Relaxed structures: Fm-3m Ag(100) on P63/m Ba4Ta2O9(0001)

15 cells of Ag(100) on 4 of Ba4Ta2O9(0001), with [035] along [1-210]; the film is strained by +3.0% and −0.9% in the plane and −1.2% along its normal. The learned potential PET-MAD placed the film on the substrate, for up to three pairs of terminations. DFT then relaxed up to 6 Å on each side of the interface, with the rest of the substrate held and the rest of the film rigid, and the same atoms of each slab alone.

The strained slab of Fm-3m Ag(100) alone (Ag90), relaxed in r2SCAN+rVV10:
90
Lattice="6.0694 10.5126 0 -12.1389 0 0 0 0 23.04" pbc="T T F"
Ag -11.872 0.253 6.511
Ag -2.566 0.954 6.511
Ag -5.398 1.655 6.511
Ag -8.231 2.356 6.511
Ag 1.076 3.057 6.511
Ag -1.757 3.757 6.511
Ag -4.589 4.458 6.511
Ag -7.421 5.159 6.511
Ag 1.885 5.86 6.511
Ag -0.947 6.561 6.511
Ag -3.78 7.262 6.511
Ag -6.612 7.963 6.511
Ag 2.694 8.663 6.511
Ag -0.138 9.364 6.511
Ag -2.97 10.065 6.511
Ag -7.219 0.602 8.49
Ag -10.051 1.303 8.49
Ag -0.745 2.004 8.49
Ag -3.577 2.705 8.49
Ag -6.41 3.406 8.49
Ag -9.242 4.107 8.49
Ag 0.064 4.807 8.49
Ag -2.768 5.508 8.49
Ag -5.6 6.209 8.49
Ag 3.706 6.91 8.49
Ag 0.874 7.611 8.49
Ag -1.959 8.312 8.49
Ag -4.791 9.012 8.49
Ag 4.515 9.713 8.49
Ag 1.683 10.414 8.49
Ag -11.871 0.251 10.513
Ag -2.565 0.952 10.513
Ag -5.397 1.653 10.513
Ag -8.229 2.354 10.513
Ag 1.077 3.055 10.513
Ag -1.755 3.756 10.513
Ag -4.588 4.456 10.513
Ag -7.42 5.157 10.513
Ag 1.886 5.858 10.513
Ag -0.946 6.559 10.513
Ag -3.779 7.26 10.513
Ag -6.611 7.961 10.513
Ag 2.696 8.662 10.513
Ag -0.137 9.362 10.513
Ag -2.969 10.063 10.513
Ag -7.216 0.602 12.527
Ag -10.048 1.303 12.527
Ag -0.742 2.004 12.527
Ag -3.574 2.705 12.527
Ag -6.407 3.405 12.527
Ag -9.239 4.106 12.527
Ag 0.067 4.807 12.527
Ag -2.765 5.508 12.527
Ag -5.597 6.209 12.527
Ag 3.709 6.91 12.527
Ag 0.877 7.61 12.527
Ag -1.956 8.311 12.527
Ag -4.788 9.012 12.527
Ag 4.518 9.713 12.527
Ag 1.686 10.414 12.527
Ag -11.87 0.248 14.551
Ag -2.564 0.949 14.551
Ag -5.396 1.65 14.551
Ag -8.228 2.35 14.551
Ag 1.078 3.051 14.551
Ag -1.754 3.752 14.551
Ag -4.587 4.453 14.551
Ag -7.419 5.154 14.551
Ag 1.887 5.855 14.551
Ag -0.945 6.555 14.551
Ag -3.777 7.256 14.551
Ag -6.61 7.957 14.551
Ag 2.697 8.658 14.551
Ag -0.136 9.359 14.551
Ag -2.968 10.06 14.551
Ag -7.215 0.598 16.529
Ag -10.047 1.299 16.529
Ag -0.74 2 16.529
Ag -3.573 2.701 16.529
Ag -6.405 3.402 16.529
Ag -9.238 4.102 16.529
Ag 0.069 4.803 16.529
Ag -2.764 5.504 16.529
Ag -5.596 6.205 16.529
Ag 3.71 6.906 16.529
Ag 0.878 7.607 16.529
Ag -1.954 8.308 16.529
Ag -4.787 9.008 16.529
Ag 4.52 9.709 16.529
Ag 1.687 10.41 16.529
